Relaxed surfaces of MgTiN2 (R-3m)

Miller indices refer to the conventional cell with roughly a = 3.0 Å, c = 15.0 Å. A slab's termination, or an adsorbate's site, needn't be the most stable one. Unless it was free, the lattice is the bulk crystal's, which may come from another functional.

A (10-14) slab (4 Mg, 8 N and 4 Ti atoms), relaxed in r2SCAN:
16
Lattice="3.0104 0 0 0 6.0726 0 0 0 21.2307" pbc="T T F"
N 0 3.235 7.347
Mg 1.505 1.625 7.367
N 0 0 7.482
Ti 1.505 4.56 7.542
Ti 0 0.141 9.467
N 1.505 4.672 9.471
N 1.505 1.489 9.601
Mg 0 3.08 9.574
N 0 0.107 11.63
Mg 1.505 4.589 11.657
Ti 1.505 1.455 11.763
N 0 2.996 11.76
N 1.505 1.596 13.749
Ti 0 3.109 13.689
N 1.505 4.433 13.884
Mg 0 6.043 13.864

A (10-14) slab with H added as an adsorbate (1 H, 8 Mg, 16 N and 8 Ti atoms, net moment 0.3 μB), relaxed in r2SCAN with the first 16 atoms held:
33
Lattice="6.0207 0 0 0 6.0726 0 0 0 21.2307" pbc="T T F"
Mg 1.505 1.625 6.117
Mg 4.516 1.625 6.117
N 0 3.235 6.097
N 3.01 3.235 6.097
N 0 0 6.232
N 3.01 0 6.232
Ti 1.505 4.56 6.292
Ti 4.516 4.56 6.292
Ti 0 0.141 8.217
Ti 3.01 0.141 8.217
N 1.505 4.672 8.221
N 4.516 4.672 8.221
Mg 0 3.08 8.324
Mg 3.01 3.08 8.324
N 1.505 1.489 8.351
N 4.516 1.489 8.351
N 0 0.089 10.411
N 3.01 0.089 10.411
Ti 4.515 1.447 10.403
Mg 1.505 4.605 10.372
Mg 4.515 4.594 10.407
Ti 1.505 1.465 10.474
N 0.009 3.011 10.518
N 3.002 3.011 10.518
Ti 3.079 3.008 12.419
Ti 5.954 3.008 12.419
N 1.505 1.634 12.535
N 4.515 1.611 12.55
Mg 3.036 6.063 12.587
Mg 5.993 6.063 12.587
N 4.514 4.422 12.65
N 1.504 4.521 12.821
H 1.503 4.459 13.847

A (10-14) slab (8 Mg, 16 N and 8 Ti atoms), relaxed in r2SCAN with the first 16 atoms held:
32
Lattice="6.0207 0 0 0 6.0726 0 0 0 21.2307" pbc="T T F"
Mg 1.505 1.625 6.117
Mg 4.516 1.625 6.117
N 0 3.235 6.097
N 3.01 3.235 6.097
N 0 0 6.232
N 3.01 0 6.232
Ti 1.505 4.56 6.292
Ti 4.516 4.56 6.292
Ti 0 0.141 8.217
Ti 3.01 0.141 8.217
N 1.505 4.672 8.221
N 4.516 4.672 8.221
Mg 0 3.08 8.324
Mg 3.01 3.08 8.324
N 1.505 1.489 8.351
N 4.516 1.489 8.351
N 0 0.108 10.38
N 3.01 0.108 10.38
Mg 1.506 4.591 10.406
Mg 4.516 4.591 10.406
Ti 1.505 1.454 10.514
Ti 4.515 1.456 10.513
N 0 2.999 10.509
N 3.011 2.999 10.509
Ti 0.002 3.112 12.436
Ti 3.011 3.112 12.436
N 1.504 1.596 12.496
N 4.515 1.598 12.497
N 1.506 4.435 12.634
N 4.516 4.437 12.633
Mg 0 6.044 12.613
Mg 3.01 6.044 12.613
